Relaxed crystal structures

LiZnGaF6 (P-31c), relaxed in r2SCAN+U:
{"group": "P-31c", "cell": {"a": 4.942, "c": 8.872}, "sites": [["Zn", "2b", 0, 0, 0], ["Li", "2c", "1/3", "2/3", 0.25], ["Ga", "2d", "2/3", "1/3", 0.25], ["F", "12i", 0.3479, 0.0147, 0.1314]]}

Mn2V3F12 (C2), relaxed in r2SCAN+U:
{"group": "C2", "cell": {"a": 5.276, "b": 8.81, "c": 9.236, "beta": 90.13}, "sites": [["Mn", "4c", 0.006, 0, 0.7223], ["V", "2a", 0, 0.3378, 0], ["V", "2a", 0, 0.6638, 0], ["V", "2b", 0, 0.3386, 0.5], ["F", "4c", 0.1419, 0.1846, 0.3763], ["F", "4c", 0.1517, 0.487, 0.3745], ["F", "4c", 0.1653, 0.5017, 0.8807], ["F", "4c", 0.1653, 0.8309, 0.8871], ["F", "4c", 0.1673, 0.1703, 0.8871], ["F", "4c", 0.2, 0.8396, 0.3785]]}

NaV2F6 (P-31c), relaxed in r2SCAN+U:
{"group": "P-31c", "cell": {"a": 5.305, "c": 8.852}, "sites": [["V", "2b", 0, 0, 0], ["Na", "2c", "1/3", "2/3", 0.25], ["V", "2d", "2/3", "1/3", 0.25], ["F", "12i", 0.3493, 0.0382, 0.1255]]}
